Relaxed structures from a DFT study of COS adsorbed on bare C54-TiSi2(001)

They can include metastable forms and reference structures, such as a clean host or a free molecule. Learned potentials proposed many of the starting structures, and made any amorphous part.

A slab (1 C, 1 O, 1 S, 64 Si and 32 Ti atoms), relaxed in r2SCAN+rVV10 with the first 48 atoms held:
99
Lattice="12.5473 0 0 -1.763 12.492 0 0 0 23" pbc="T T F"
Si 4.962 0.254 5
Ti 2.242 0.781 5
Si 12.07 1.307 5
Si 9.447 1.816 5
Ti 6.727 2.342 5
Si 4.008 2.869 5
Si 1.384 3.377 5
Ti 11.212 3.904 5
Si 8.493 4.43 5
Si 5.869 4.939 5
Ti 3.15 5.465 5
Si 0.43 5.992 5
Si 10.354 6.5 5
Ti 7.635 7.027 5
Si 4.915 7.553 5
Si 2.292 8.062 5
Ti -0.428 8.588 5
Si 9.4 9.115 5
Si 6.776 9.623 5
Ti 4.057 10.15 5
Si 1.337 10.676 5
Si -1.286 11.184 5
Ti 8.542 11.711 5
Si 5.822 12.238 5
Ti 0 0 7.127
Si 9.828 0.527 7.127
Si 7.204 1.035 7.127
Ti 4.485 1.562 7.127
Si 1.765 2.088 7.127
Si 11.689 2.596 7.127
Ti 8.97 3.123 7.127
Si 6.25 3.65 7.127
Si 3.627 4.158 7.127
Ti 0.907 4.684 7.127
Si 10.735 5.211 7.127
Si 8.112 5.719 7.127
Ti 5.392 6.246 7.127
Si 2.673 6.773 7.127
Si 0.049 7.281 7.127
Ti 9.877 7.808 7.127
Si 7.157 8.334 7.127
Si 4.534 8.842 7.127
Ti 1.815 9.369 7.127
Si -0.905 9.896 7.127
Si 9.019 10.404 7.127
Ti 6.299 10.931 7.127
Si 3.58 11.457 7.127
Si 0.956 11.965 7.127
Ti 8.072 9.378 9.242
Ti 4.523 12.487 9.24
Si 3.549 0.55 9.264
Si 0.914 1.049 9.275
Ti 10.745 1.546 9.316
Si 8.065 2.042 9.252
Si 5.426 2.539 9.291
Ti 2.705 3.111 9.284
Si -0.007 3.635 9.274
Si 9.886 4.171 9.272
Si 4.468 5.219 9.285
Ti -0.881 6.251 9.316
Si 8.93 6.841 9.285
Si 6.289 7.337 9.257
Ti 3.595 7.814 9.315
Si 0.882 8.341 9.266
Si 10.798 8.832 9.264
Si 5.347 9.941 9.282
Si 2.735 10.431 9.26
Ti 0.016 10.948 9.308
Si 9.865 11.431 9.254
Si 7.245 11.919 9.28
Ti 7.178 4.685 9.354
Si 1.828 5.676 9.354
Si 11.284 0.071 11.357
Ti 8.592 0.714 11.388
Si 3.354 1.81 11.362
Si 10.181 3.008 11.402
Si 7.704 3.122 11.401
Ti 5.119 3.908 11.387
Si -0.633 4.891 11.436
Ti 9.257 5.475 11.356
Si 6.627 6.239 11.396
Si 4.12 6.395 11.434
Ti 1.334 7.075 11.438
Si 11.05 7.606 11.353
Ti 5.758 8.657 11.404
Si 3.072 9.267 11.372
Si 0.557 9.54 11.374
Ti 10.377 10.133 11.399
Si 4.932 11.292 11.445
Ti 2.232 11.746 11.4
Si -0.447 12.394 11.387
Si 5.908 1.173 11.47
Ti 0.387 2.406 11.48
Si 2.541 4.436 11.464
Si 8.466 8.184 11.463
Si 7.671 10.567 11.454
C 1.194 4.042 12.706
O 0.961 2.898 13.309
S 0.382 5.629 13.288

A slab (1 C, 1 O, 1 S, 64 Si and 32 Ti atoms), relaxed in r2SCAN+rVV10 with the first 48 atoms held:
99
Lattice="12.5473 0 0 -1.763 12.492 0 0 0 23" pbc="T T F"
Si 4.962 0.254 5
Ti 2.242 0.781 5
Si 12.07 1.307 5
Si 9.447 1.816 5
Ti 6.727 2.342 5
Si 4.008 2.869 5
Si 1.384 3.377 5
Ti 11.212 3.904 5
Si 8.493 4.43 5
Si 5.869 4.939 5
Ti 3.15 5.465 5
Si 0.43 5.992 5
Si 10.354 6.5 5
Ti 7.635 7.027 5
Si 4.915 7.553 5
Si 2.292 8.062 5
Ti -0.428 8.588 5
Si 9.4 9.115 5
Si 6.776 9.623 5
Ti 4.057 10.15 5
Si 1.337 10.676 5
Si -1.286 11.184 5
Ti 8.542 11.711 5
Si 5.822 12.238 5
Ti 0 0 7.127
Si 9.828 0.527 7.127
Si 7.204 1.035 7.127
Ti 4.485 1.562 7.127
Si 1.765 2.088 7.127
Si 11.689 2.596 7.127
Ti 8.97 3.123 7.127
Si 6.25 3.65 7.127
Si 3.627 4.158 7.127
Ti 0.907 4.684 7.127
Si 10.735 5.211 7.127
Si 8.112 5.719 7.127
Ti 5.392 6.246 7.127
Si 2.673 6.773 7.127
Si 0.049 7.281 7.127
Ti 9.877 7.808 7.127
Si 7.157 8.334 7.127
Si 4.534 8.842 7.127
Ti 1.815 9.369 7.127
Si -0.905 9.896 7.127
Si 9.019 10.404 7.127
Ti 6.299 10.931 7.127
Si 3.58 11.457 7.127
Si 0.956 11.965 7.127
Si 8.051 2.072 9.243
Ti 2.689 3.111 9.243
Ti 8.087 9.381 9.232
Ti 4.506 12.487 9.236
Si 3.538 0.568 9.296
Si 0.914 1.056 9.254
Ti 10.741 1.577 9.331
Si 5.429 2.557 9.313
Si -0.041 3.665 9.265
Si 9.877 4.2 9.293
Si 4.472 5.176 9.282
Si 1.859 5.662 9.283
Ti -0.865 6.252 9.292
Si 8.929 6.8 9.333
Si 6.327 7.3 9.269
Ti 3.608 7.796 9.348
Si 0.907 8.317 9.259
Si 10.812 8.829 9.266
Si 5.356 9.936 9.277
Si 2.726 10.432 9.261
Ti 0.029 10.93 9.326
Si 9.865 11.443 9.254
Si 7.237 11.934 9.28
Ti 7.166 4.68 9.39
Si 11.272 0.098 11.361
Ti 8.566 0.755 11.38
Ti 0.389 2.348 11.397
Si 10.144 3.033 11.393
Si 2.244 4.34 11.426
Si -0.359 4.862 11.374
Si 4.163 6.335 11.401
Ti 1.404 6.975 11.374
Si 11.144 7.641 11.387
Si 8.473 8.187 11.422
Ti 5.8 8.649 11.385
Si 3.082 9.3 11.382
Si 0.536 9.431 11.383
Ti 10.371 10.142 11.39
Si 7.631 10.613 11.424
Si 4.983 11.267 11.43
Ti 2.209 11.746 11.402
Si -0.483 12.411 11.362
Si 5.861 1.164 11.455
Si 3.12 1.902 11.454
Si 7.53 3.11 11.462
Ti 4.958 3.868 11.492
Si 6.725 6.234 11.517
Ti 9.447 5.544 11.581
C 7.533 5.423 13.005
S 6.63 3.903 13.438
O 8.725 5.604 13.447

A slab (1 C, 1 O, 1 S, 64 Si and 32 Ti atoms), relaxed in r2SCAN+rVV10 with the first 48 atoms held:
99
Lattice="12.5473 0 0 -1.763 12.492 0 0 0 23" pbc="T T F"
Si 4.962 0.254 5
Ti 2.242 0.781 5
Si 12.07 1.307 5
Si 9.447 1.816 5
Ti 6.727 2.342 5
Si 4.008 2.869 5
Si 1.384 3.377 5
Ti 11.212 3.904 5
Si 8.493 4.43 5
Si 5.869 4.939 5
Ti 3.15 5.465 5
Si 0.43 5.992 5
Si 10.354 6.5 5
Ti 7.635 7.027 5
Si 4.915 7.553 5
Si 2.292 8.062 5
Ti -0.428 8.588 5
Si 9.4 9.115 5
Si 6.776 9.623 5
Ti 4.057 10.15 5
Si 1.337 10.676 5
Si -1.286 11.184 5
Ti 8.542 11.711 5
Si 5.822 12.238 5
Ti 0 0 7.127
Si 9.828 0.527 7.127
Si 7.204 1.035 7.127
Ti 4.485 1.562 7.127
Si 1.765 2.088 7.127
Si 11.689 2.596 7.127
Ti 8.97 3.123 7.127
Si 6.25 3.65 7.127
Si 3.627 4.158 7.127
Ti 0.907 4.684 7.127
Si 10.735 5.211 7.127
Si 8.112 5.719 7.127
Ti 5.392 6.246 7.127
Si 2.673 6.773 7.127
Si 0.049 7.281 7.127
Ti 9.877 7.808 7.127
Si 7.157 8.334 7.127
Si 4.534 8.842 7.127
Ti 1.815 9.369 7.127
Si -0.905 9.896 7.127
Si 9.019 10.404 7.127
Ti 6.299 10.931 7.127
Si 3.58 11.457 7.127
Si 0.956 11.965 7.127
Ti 11.655 6.255 9.243
Si 0.899 8.294 9.249
Ti 8.084 9.385 9.244
Si 5.368 9.909 9.245
Ti 6.253 0.003 9.305
Si 3.515 0.587 9.296
Si 0.886 1.083 9.255
Ti 10.753 1.581 9.32
Si 8.039 2.061 9.268
Ti 2.68 3.128 9.251
Si -0.045 3.703 9.283
Si 9.889 4.19 9.276
Ti 7.18 4.684 9.349
Si 4.462 5.189 9.253
Si 1.843 5.674 9.283
Si 8.928 6.822 9.289
Si 6.31 7.296 9.255
Ti 3.593 7.809 9.318
Si 10.811 8.806 9.298
Si 2.717 10.416 9.262
Ti 0.022 10.933 9.341
Si 9.86 11.449 9.269
Si 7.247 11.932 9.302
Si 5.455 2.575 9.353
Si 4.115 6.366 11.345
Si 4.963 11.058 11.327
Si 11.287 0.115 11.372
Ti 0.389 2.401 11.404
Si 10.307 3.084 11.416
Si 7.834 3.368 11.449
Si 2.238 4.353 11.427
Si -0.444 5.053 11.446
Ti 9.42 5.564 11.401
Si 6.698 6.184 11.354
Ti 1.427 6.972 11.396
Si 8.524 8.177 11.432
Ti 5.786 8.612 11.377
Si 3.009 9.253 11.392
Si 0.479 9.369 11.386
Ti 10.392 10.132 11.398
Ti 2.098 11.684 11.37
Si -0.502 12.473 11.381
Ti 8.573 0.824 11.487
Si 5.449 1.235 11.468
Si 3.072 1.98 11.52
Ti 4.963 3.966 11.47
Si 11.281 7.454 11.465
Si 7.613 10.574 11.454
C 6.879 1.714 12.618
O 7.687 0.855 13.229
S 6.598 3.429 13.331

A slab (1 C, 1 O, 1 S, 64 Si and 32 Ti atoms), relaxed in r2SCAN+rVV10 with the first 48 atoms held:
99
Lattice="12.5473 0 0 -1.763 12.492 0 0 0 23" pbc="T T F"
Si 4.962 0.254 5
Ti 2.242 0.781 5
Si 12.07 1.307 5
Si 9.447 1.816 5
Ti 6.727 2.342 5
Si 4.008 2.869 5
Si 1.384 3.377 5
Ti 11.212 3.904 5
Si 8.493 4.43 5
Si 5.869 4.939 5
Ti 3.15 5.465 5
Si 0.43 5.992 5
Si 10.354 6.5 5
Ti 7.635 7.027 5
Si 4.915 7.553 5
Si 2.292 8.062 5
Ti -0.428 8.588 5
Si 9.4 9.115 5
Si 6.776 9.623 5
Ti 4.057 10.15 5
Si 1.337 10.676 5
Si -1.286 11.184 5
Ti 8.542 11.711 5
Si 5.822 12.238 5
Ti 0 0 7.127
Si 9.828 0.527 7.127
Si 7.204 1.035 7.127
Ti 4.485 1.562 7.127
Si 1.765 2.088 7.127
Si 11.689 2.596 7.127
Ti 8.97 3.123 7.127
Si 6.25 3.65 7.127
Si 3.627 4.158 7.127
Ti 0.907 4.684 7.127
Si 10.735 5.211 7.127
Si 8.112 5.719 7.127
Ti 5.392 6.246 7.127
Si 2.673 6.773 7.127
Si 0.049 7.281 7.127
Ti 9.877 7.808 7.127
Si 7.157 8.334 7.127
Si 4.534 8.842 7.127
Ti 1.815 9.369 7.127
Si -0.905 9.896 7.127
Si 9.019 10.404 7.127
Ti 6.299 10.931 7.127
Si 3.58 11.457 7.127
Si 0.956 11.965 7.127
Ti 10.763 1.541 9.243
Si 5.391 2.642 9.249
Ti 7.188 4.679 9.241
Ti 3.619 7.807 9.248
Ti 6.277 0.005 9.335
Si 3.583 0.509 9.258
Si 0.937 1.012 9.255
Si 8.029 2.13 9.293
Ti 2.693 3.135 9.344
Si -0.007 3.629 9.255
Si 9.914 4.099 9.284
Si 4.446 5.264 9.28
Si 1.824 5.756 9.254
Ti 11.662 6.224 9.327
Si 8.96 6.735 9.269
Si 6.332 7.226 9.29
Si 0.863 8.377 9.33
Si 10.81 8.861 9.282
Ti 8.087 9.354 9.338
Si 5.416 9.852 9.254
Si 2.79 10.356 9.294
Ti 0.036 10.943 9.286
Si 9.829 11.49 9.302
Si 7.223 11.98 9.264
Ti 8.443 0.815 11.394
Si 3.289 1.649 11.386
Si 5.809 1.576 11.386
Ti 0.523 2.315 11.373
Si 10.328 2.741 11.432
Ti 4.842 3.964 11.385
Si 2.133 4.635 11.374
Si -0.442 4.716 11.359
Ti 9.406 5.343 11.391
Si 4.006 6.574 11.44
Ti 1.246 7.029 11.425
Si 10.917 7.527 11.419
Si 8.488 7.808 11.425
Ti 5.893 8.532 11.399
Si 0.875 9.783 11.426
Si 7.55 10.859 11.376
Si 5.051 10.962 11.377
Ti 2.475 11.753 11.378
Si -0.462 12.326 11.363
Si 11.238 0.349 11.467
Si 7.528 3.479 11.467
Si 6.73 5.851 11.462
Si 3.214 8.924 11.532
Ti 10.311 10.098 11.462
C -0.523 9.143 12.479
O -0.403 7.664 12.658
S -1.331 10.145 13.659

A slab (1 C, 1 O, 1 S, 64 Si and 32 Ti atoms), relaxed in rev-vdW-DF2 with the first 48 atoms held:
99
Lattice="12.6175 0 0 -1.7729 12.5619 0 0 0 23.1288" pbc="T T F"
Si 4.99 0.255 5.028
Ti 2.255 0.785 5.028
Si 12.138 1.314 5.028
Si 9.5 1.826 5.028
Ti 6.765 2.355 5.028
Si 4.03 2.885 5.028
Si 1.392 3.396 5.028
Ti 11.275 3.926 5.028
Si 8.541 4.455 5.028
Si 5.902 4.967 5.028
Ti 3.168 5.496 5.028
Si 0.432 6.026 5.028
Si 10.412 6.536 5.028
Ti 7.678 7.066 5.028
Si 4.942 7.595 5.028
Si 2.305 8.107 5.028
Ti -0.43 8.636 5.028
Si 9.453 9.166 5.028
Si 6.814 9.677 5.028
Ti 4.08 10.207 5.028
Si 1.344 10.736 5.028
Si -1.293 11.247 5.028
Ti 8.59 11.777 5.028
Si 5.855 12.306 5.028
Ti 0 0 7.167
Si 9.883 0.53 7.167
Si 7.244 1.041 7.167
Ti 4.51 1.571 7.167
Si 1.775 2.1 7.167
Si 11.755 2.611 7.167
Ti 9.02 3.141 7.167
Si 6.285 3.67 7.167
Si 3.647 4.181 7.167
Ti 0.912 4.71 7.167
Si 10.795 5.24 7.167
Si 8.157 5.751 7.167
Ti 5.422 6.281 7.167
Si 2.688 6.811 7.167
Si 0.049 7.322 7.167
Ti 9.932 7.852 7.167
Si 7.197 8.381 7.167
Si 4.559 8.892 7.167
Ti 1.825 9.421 7.167
Si -0.91 9.951 7.167
Si 9.069 10.462 7.167
Ti 6.334 10.992 7.167
Si 3.6 11.521 7.167
Si 0.961 12.032 7.167
Si 3.578 0.548 9.316
Si 0.914 1.047 9.329
Si 8.112 2.061 9.305
Si 5.45 2.557 9.336
Ti 2.722 3.126 9.338
Si 0.007 3.651 9.318
Si 9.933 4.191 9.321
Si 4.503 5.252 9.335
Si 8.985 6.872 9.33
Si 6.324 7.368 9.312
Si 0.893 8.391 9.318
Si 10.849 8.884 9.316
Ti 8.12 9.429 9.298
Si 5.385 9.991 9.332
Si 2.748 10.482 9.314
Si 9.926 11.505 9.309
Si 7.279 11.988 9.331
Ti 4.548 12.556 9.294
Ti 10.804 1.555 9.358
Ti 7.219 4.712 9.399
Si 1.821 5.714 9.4
Ti 11.729 6.288 9.367
Ti 3.617 7.854 9.359
Ti 0.017 11.008 9.353
Si 11.341 0.098 11.427
Ti 8.634 0.73 11.444
Si 3.345 1.801 11.433
Ti 5.13 3.924 11.436
Ti 9.332 5.507 11.412
Si 11.15 7.664 11.425
Si 3.092 9.291 11.441
Si 0.55 9.606 11.443
Si 5.931 1.2 11.526
Ti 0.393 2.416 11.526
Si 10.252 3.007 11.464
Si 7.748 3.17 11.462
Si 2.54 4.481 11.513
Si -0.62 4.91 11.482
Si 6.667 6.243 11.463
Si 4.137 6.449 11.501
Ti 1.337 7.111 11.493
Si 8.534 8.201 11.52
Ti 5.799 8.694 11.457
Ti 10.429 10.199 11.451
Si 7.698 10.637 11.516
Si 4.975 11.346 11.51
Ti 2.251 11.801 11.453
Si -0.445 12.447 11.458
C 1.19 4.065 12.761
O 0.977 2.916 13.369
S 0.388 5.672 13.353

A slab (1 C, 1 O, 1 S, 64 Si and 32 Ti atoms), relaxed in vdW-DF2 with the first 48 atoms held:
99
Lattice="12.8861 0 0 -1.8106 12.8293 0 0 0 23.621" pbc="T T F"
Si 5.096 0.261 5.135
Ti 2.303 0.802 5.135
Si 12.396 1.342 5.135
Si 9.702 1.865 5.135
Ti 6.909 2.405 5.135
Si 4.116 2.946 5.135
Si 1.421 3.468 5.135
Ti 11.515 4.009 5.135
Si 8.722 4.55 5.135
Si 6.028 5.072 5.135
Ti 3.235 5.613 5.135
Si 0.442 6.154 5.135
Si 10.634 6.676 5.135
Ti 7.841 7.217 5.135
Si 5.048 7.757 5.135
Si 2.354 8.28 5.135
Ti -0.44 8.82 5.135
Si 9.654 9.361 5.135
Si 6.959 9.883 5.135
Ti 4.166 10.424 5.135
Si 1.373 10.964 5.135
Si -1.321 11.486 5.135
Ti 8.773 12.027 5.135
Si 5.979 12.568 5.135
Ti 0 0 7.319
Si 10.093 0.541 7.319
Si 7.399 1.063 7.319
Ti 4.606 1.604 7.319
Si 1.813 2.144 7.319
Si 12.005 2.666 7.319
Ti 9.212 3.207 7.319
Si 6.419 3.749 7.319
Si 3.725 4.27 7.319
Ti 0.931 4.811 7.319
Si 11.025 5.352 7.319
Si 8.331 5.873 7.319
Ti 5.538 6.415 7.319
Si 2.745 6.956 7.319
Si 0.05 7.478 7.319
Ti 10.144 8.019 7.319
Si 7.35 8.559 7.319
Si 4.656 9.081 7.319
Ti 1.864 9.622 7.319
Si -0.929 10.163 7.319
Si 9.262 10.685 7.319
Ti 6.469 11.226 7.319
Si 3.677 11.766 7.319
Si 0.982 12.288 7.319
Si 3.677 0.561 9.437
Ti 11.017 1.592 9.501
Si 8.197 2.194 9.498
Si 5.564 2.6 9.505
Ti 2.763 3.193 9.522
Si 0.023 3.734 9.507
Si 10.158 4.241 9.498
Si 4.604 5.392 9.499
Ti -0.882 6.431 9.537
Si 9.178 7.028 9.507
Si 6.548 7.436 9.502
Ti 3.71 8.023 9.503
Si 11.08 9.062 9.461
Si 5.649 10.128 9.492
Si 2.72 10.71 9.47
Si 10.219 11.74 9.467
Si 7.276 12.328 9.488
Si 0.835 1.028 9.578
Ti 7.372 4.817 9.569
Si 1.835 5.814 9.57
Si 0.995 8.597 9.552
Ti 8.315 9.639 9.621
Ti 0.023 11.229 9.569
Ti 4.616 12.818 9.624
Si 4.135 10.304 11.407
Si 8.787 12.14 11.381
Si 3.034 1.58 11.534
Ti 8.617 0.874 11.622
Ti 5.156 4.022 11.556
Ti 9.609 5.605 11.552
Si 11.69 8.044 11.585
Ti 6.128 8.762 11.623
Ti 10.721 10.43 11.621
Ti 2.221 12.05 11.607
Si 10.578 3.005 11.667
Si 8.129 3.407 11.743
Si 2.6 4.591 11.724
Si -0.706 4.997 11.654
Si 4.101 6.619 11.672
Ti 1.339 7.171 11.677
Si 0.858 9.744 11.735
Si -0.702 12.702 11.743
Si 5.52 1.481 11.848
Ti 0.425 2.509 11.753
Si 6.575 6.232 11.758
Si 9.215 8.148 11.838
Si 8.17 10.11 12.571
Si 4.768 12.351 12.563
C 1.349 4.133 13.048
O 1.08 2.985 13.63
S 0.389 5.711 13.561

A slab (1 C, 1 O, 1 S, 64 Si and 32 Ti atoms), relaxed in optB88-vdW with the first 48 atoms held:
99
Lattice="12.6778 0 0 -1.7814 12.6219 0 0 0 23.2392" pbc="T T F"
Si 5.014 0.257 5.052
Ti 2.265 0.789 5.052
Si 12.195 1.321 5.052
Si 9.545 1.835 5.052
Ti 6.797 2.366 5.052
Si 4.05 2.899 5.052
Si 1.398 3.412 5.052
Ti 11.329 3.945 5.052
Si 8.581 4.476 5.052
Si 5.93 4.99 5.052
Ti 3.183 5.522 5.052
Si 0.434 6.054 5.052
Si 10.462 6.568 5.052
Ti 7.714 7.1 5.052
Si 4.966 7.632 5.052
Si 2.316 8.146 5.052
Ti -0.433 8.677 5.052
Si 9.498 9.21 5.052
Si 6.847 9.723 5.052
Ti 4.099 10.256 5.052
Si 1.351 10.787 5.052
Si -1.299 11.3 5.052
Ti 8.631 11.833 5.052
Si 5.883 12.365 5.052
Ti 0 0 7.201
Si 9.93 0.532 7.201
Si 7.279 1.046 7.201
Ti 4.532 1.578 7.201
Si 1.783 2.11 7.201
Si 11.811 2.623 7.201
Ti 9.063 3.156 7.201
Si 6.315 3.688 7.201
Si 3.665 4.201 7.201
Ti 0.916 4.733 7.201
Si 10.847 5.265 7.201
Si 8.196 5.779 7.201
Ti 5.448 6.311 7.201
Si 2.701 6.843 7.201
Si 0.049 7.357 7.201
Ti 9.98 7.889 7.201
Si 7.231 8.421 7.201
Si 4.581 8.934 7.201
Ti 1.834 9.466 7.201
Si -0.914 9.999 7.201
Si 9.113 10.512 7.201
Ti 6.364 11.045 7.201
Si 3.617 11.576 7.201
Si 0.966 12.089 7.201
Si 8.156 2.067 9.346
Ti 8.158 9.473 9.332
Si 9.977 11.558 9.347
Ti 4.572 12.616 9.328
Si 3.595 0.559 9.353
Si 0.915 1.059 9.367
Ti 10.853 1.563 9.407
Si 5.479 2.561 9.374
Ti 2.736 3.138 9.373
Si 0.006 3.67 9.359
Si 9.976 4.211 9.361
Ti 7.253 4.734 9.448
Si 4.53 5.275 9.372
Si 1.828 5.73 9.45
Ti 11.785 6.32 9.406
Si 9.025 6.914 9.368
Si 6.351 7.406 9.354
Ti 3.635 7.891 9.408
Si 0.901 8.428 9.356
Si 10.903 8.917 9.355
Si 5.412 10.046 9.374
Si 2.759 10.534 9.35
Ti 0.017 11.062 9.411
Si 7.314 12.036 9.373
Ti 9.352 5.536 11.439
Si 11.393 0.071 11.476
Ti 8.683 0.721 11.476
Si 3.385 1.817 11.479
Si 10.293 3.045 11.517
Si 7.795 3.156 11.519
Ti 5.177 3.941 11.465
Si -0.647 4.946 11.536
Si 6.683 6.297 11.52
Si 4.161 6.446 11.544
Ti 1.353 7.139 11.528
Si 11.186 7.697 11.471
Ti 5.82 8.746 11.489
Si 3.108 9.369 11.487
Si 0.576 9.618 11.491
Ti 10.502 10.247 11.479
Ti 2.241 11.859 11.48
Si -0.468 12.548 11.501
Si 5.959 1.174 11.595
Ti 0.383 2.437 11.572
Si 2.573 4.47 11.568
Si 8.576 8.265 11.587
Si 7.774 10.635 11.598
Si 4.97 11.439 11.584
C 1.223 4.073 12.812
O 0.981 2.93 13.418
S 0.407 5.688 13.39

The free adsorbate (1 C, 1 O and 1 S atoms), relaxed in optB88-vdW:
3
pbc="F F F"
O -1.263 0.304 0.021
C -0.129 0.031 0.002
S 1.392 -0.336 -0.023

A slab (64 Si and 32 Ti atoms), relaxed in vdW-DF2 with the first 48 atoms held:
96
Lattice="12.8861 0 0 -1.8106 12.8293 0 0 0 23.621" pbc="T T F"
Si 5.096 0.261 5.135
Ti 2.303 0.802 5.135
Si 12.396 1.342 5.135
Si 9.702 1.865 5.135
Ti 6.909 2.405 5.135
Si 4.116 2.946 5.135
Si 1.421 3.468 5.135
Ti 11.515 4.009 5.135
Si 8.722 4.55 5.135
Si 6.028 5.072 5.135
Ti 3.235 5.613 5.135
Si 0.442 6.154 5.135
Si 10.634 6.676 5.135
Ti 7.841 7.217 5.135
Si 5.048 7.757 5.135
Si 2.354 8.28 5.135
Ti -0.44 8.82 5.135
Si 9.654 9.361 5.135
Si 6.959 9.883 5.135
Ti 4.166 10.424 5.135
Si 1.373 10.964 5.135
Si -1.321 11.486 5.135
Ti 8.773 12.027 5.135
Si 5.979 12.568 5.135
Ti 0 0 7.319
Si 10.093 0.541 7.319
Si 7.399 1.063 7.319
Ti 4.606 1.604 7.319
Si 1.813 2.144 7.319
Si 12.005 2.666 7.319
Ti 9.212 3.207 7.319
Si 6.419 3.749 7.319
Si 3.725 4.27 7.319
Ti 0.931 4.811 7.319
Si 11.025 5.352 7.319
Si 8.331 5.873 7.319
Ti 5.538 6.415 7.319
Si 2.745 6.956 7.319
Si 0.05 7.478 7.319
Ti 10.144 8.019 7.319
Si 7.35 8.559 7.319
Si 4.656 9.081 7.319
Ti 1.864 9.622 7.319
Si -0.929 10.163 7.319
Si 9.262 10.685 7.319
Ti 6.469 11.226 7.319
Si 3.677 11.766 7.319
Si 0.982 12.288 7.319
Si 3.676 0.54 9.46
Ti 11.051 1.599 9.517
Si 8.186 2.223 9.506
Si 5.585 2.613 9.542
Ti 2.761 3.193 9.532
Si 0.028 3.753 9.479
Si 10.153 4.221 9.494
Si 4.596 5.401 9.495
Si 1.835 5.869 9.478
Ti -0.898 6.428 9.532
Si 9.165 7.009 9.541
Si 6.564 7.399 9.506
Ti 3.699 8.023 9.516
Si 11.074 9.081 9.46
Si 5.663 10.118 9.498
Si 2.73 10.697 9.474
Si 10.209 11.754 9.474
Si 7.276 12.334 9.497
Si 0.88 1 9.555
Ti 7.375 4.811 9.564
Si 0.983 8.621 9.555
Ti 8.317 9.636 9.627
Ti 0.027 11.226 9.577
Ti 4.623 12.815 9.627
Si 4.176 10.299 11.392
Si 8.763 12.152 11.394
Ti 8.613 0.917 11.629
Si 3.105 1.561 11.61
Ti 0.565 2.481 11.611
Ti 4.872 3.986 11.562
Si 2.226 4.674 11.628
Si -0.363 4.947 11.629
Ti 9.876 5.636 11.561
Ti 1.298 7.141 11.61
Si 11.645 8.061 11.611
Ti 6.138 8.706 11.628
Ti 10.679 10.422 11.615
Ti 2.26 12.028 11.615
Si 10.752 3.023 11.666
Si 3.999 6.6 11.665
Si 0.788 9.738 11.745
Si -0.734 12.712 11.746
Si 8.323 3.509 11.775
Si 6.428 6.112 11.774
Si 5.572 1.514 11.882
Si 9.178 8.11 11.881
Si 8.149 10.082 12.564
Si 4.789 12.369 12.561
